Relaxed structures: Fm-3m TiC(100) on Fm-3m NaBr(100)

2 cells of TiC(100) on 1 of NaBr(100), with [010] along [011]; the film is strained by −3.7% and −3.7% in the plane and +1.9% along its normal. The learned potential PET-MAD placed the film on the substrate, for up to three pairs of terminations. DFT then relaxed up to 6 Å on each side of the interface, with the rest of the substrate held and the rest of the film rigid, and the same atoms of each slab alone.

The interface (7 Br, 12 C, 7 Na and 12 Ti atoms), relaxed in r2SCAN+rVV10:
38
Lattice="4.165 0 0 0 4.165 0 0 0 44.8" pbc="T T F"
Br 2.084 2.077 6.558
Na 0.003 4.162 6.687
Na 2.091 2.085 9.549
Br 0 4.162 9.586
Na 0 0 12.518
Br 2.083 2.083 12.518
Br 0 0 15.464
Na 2.083 2.083 15.464
Na 0 0 18.409
Br 2.083 2.083 18.409
Br 4.161 0.007 21.305
Na 2.078 2.09 21.309
Na 4.155 0.016 24.176
Br 2.076 2.095 24.221
C 2.091 0.001 27.264
C 0.008 2.084 27.264
Ti 2.091 2.084 27.297
Ti 0.008 0.001 27.442
C 0.008 0.001 29.496
Ti 2.091 0.001 29.53
Ti 0.008 2.084 29.53
C 2.091 2.084 29.492
Ti 0.008 0.001 31.717
C 2.091 0.001 31.689
C 0.008 2.084 31.689
Ti 2.091 2.084 31.696
C 0.009 0.001 33.903
Ti 2.09 0.002 33.887
Ti 0.008 2.085 33.887
C 2.091 2.084 33.903
Ti 0.009 0.002 36.065
C 2.09 0.001 36.091
C 0.008 2.084 36.091
Ti 2.091 2.085 36.065
Ti 2.091 0.002 38.198
Ti 0.009 2.084 38.198
C 0.009 0.002 38.316
C 2.091 2.085 38.316

The strained slab of Fm-3m TiC(100) alone (12 C and 12 Ti atoms), relaxed in r2SCAN+rVV10:
24
Lattice="4.165 0 0 0 4.165 0 0 0 25.6" pbc="T T F"
C 2.089 0.006 7.273
C 0.006 2.089 7.273
Ti 0.006 0.006 7.382
Ti 2.089 2.089 7.383
C 0.006 0.006 9.497
Ti 2.089 0.006 9.532
Ti 0.006 2.088 9.532
C 2.089 2.088 9.496
Ti 0.006 0.006 11.711
C 2.089 0.006 11.693
C 0.006 2.088 11.693
Ti 2.089 2.088 11.71
C 0.007 0.006 13.907
Ti 2.089 0.006 13.891
Ti 0.006 2.089 13.891
C 2.089 2.088 13.907
Ti 0.007 0.006 16.069
C 2.088 0.006 16.095
C 0.006 2.088 16.095
Ti 2.089 2.089 16.069
Ti 2.09 0.006 18.202
Ti 0.007 2.088 18.202
C 0.007 0.007 18.32
C 2.09 2.089 18.32
